Relaxed structures from a DFT study of H2S adsorbed on Ge(100)-(2×1), with one OH and one H on each dimer, and every OH on the same side of the row

They can include metastable forms and reference structures, such as a clean host or a free molecule. Learned potentials proposed many of the starting structures, and made any amorphous part.

A slab (Ge56H26O4S), relaxed in r2SCAN+rVV10 with the first 32 atoms held:
87
Lattice="11.3135 0 0 0 11.3135 0 0 0 28" pbc="T T F"
H 3.679 0.85 5.012
H 9.329 0.845 5
H 4.81 1.982 5.005
H 10.466 1.981 5.005
H 0.845 3.673 5
H 6.507 3.678 5.011
H 1.98 4.81 5.005
H 7.639 4.811 5.005
H 3.673 6.502 5
H 9.335 6.507 5.012
H 4.809 7.638 5.005
H 10.467 7.639 5.005
H 0.85 9.335 5.012
H 6.502 9.33 5
H 1.982 10.467 5.005
H 7.637 10.466 5.005
Ge 2.828 0 5.94
Ge 8.485 0 5.94
Ge 0 2.828 5.94
Ge 5.657 2.828 5.94
Ge 2.828 5.657 5.94
Ge 8.485 5.657 5.94
Ge 0 8.485 5.94
Ge 5.657 8.485 5.94
Ge 1.414 1.414 7.354
Ge 7.071 1.414 7.354
Ge 4.243 4.243 7.354
Ge 9.899 4.243 7.354
Ge 1.414 7.071 7.354
Ge 7.071 7.071 7.354
Ge 4.243 9.899 7.354
Ge 9.899 9.899 7.354
Ge 11.29 0.019 8.76
Ge 8.497 2.804 8.761
Ge 2.81 2.851 8.76
Ge 0.027 5.643 8.759
Ge 5.635 5.676 8.762
Ge 2.843 8.457 8.759
Ge 8.466 8.508 8.76
Ge 5.683 11.3 8.76
Ge 4.257 1.429 10.092
Ge 7.059 4.232 10.097
Ge 9.912 7.084 10.09
Ge 1.404 9.888 10.089
Ge 9.889 1.407 10.248
Ge 1.421 4.249 10.249
Ge 7.076 9.906 10.249
Ge 4.234 7.061 10.251
Ge 8.517 5.631 11.425
Ge 2.861 11.284 11.417
Ge 5.64 2.846 11.505
Ge 11.302 8.5 11.494
Ge 8.481 0.001 11.728
Ge 11.31 2.83 11.678
Ge 2.828 5.652 11.731
Ge 5.654 8.485 11.681
Ge 1.508 1.331 12.909
Ge 7.164 6.991 12.92
Ge 6.99 1.488 13.03
Ge 9.839 4.306 13.006
Ge 1.335 7.144 13.022
Ge 4.183 9.965 13.002
Ge 4.303 4.188 13.097
Ge 9.956 9.839 13.077
Ge 6.257 5.166 14.246
Ge 0.594 10.815 14.224
Ge 5.137 0.501 14.284
Ge 3.327 2.25 14.253
Ge 7.984 3.342 14.273
Ge 10.795 6.163 14.277
Ge 8.99 7.914 14.256
Ge 2.328 8.997 14.268
H 5.49 0.11 15.726
H 8.365 2.995 15.722
H 11.155 5.785 15.723
H 2.692 8.657 15.723
O 0.382 0.253 15.86
O 2.72 2.605 15.913
O 6.059 5.901 15.877
O 8.445 8.317 15.918
H 2.005 1.984 16.122
H 7.733 7.713 16.174
H 5.779 5.211 16.503
H 11.274 10.971 16.489
S 5.313 3.081 17.521
H 4.115 3.512 17.939
H 5.964 3.606 18.575
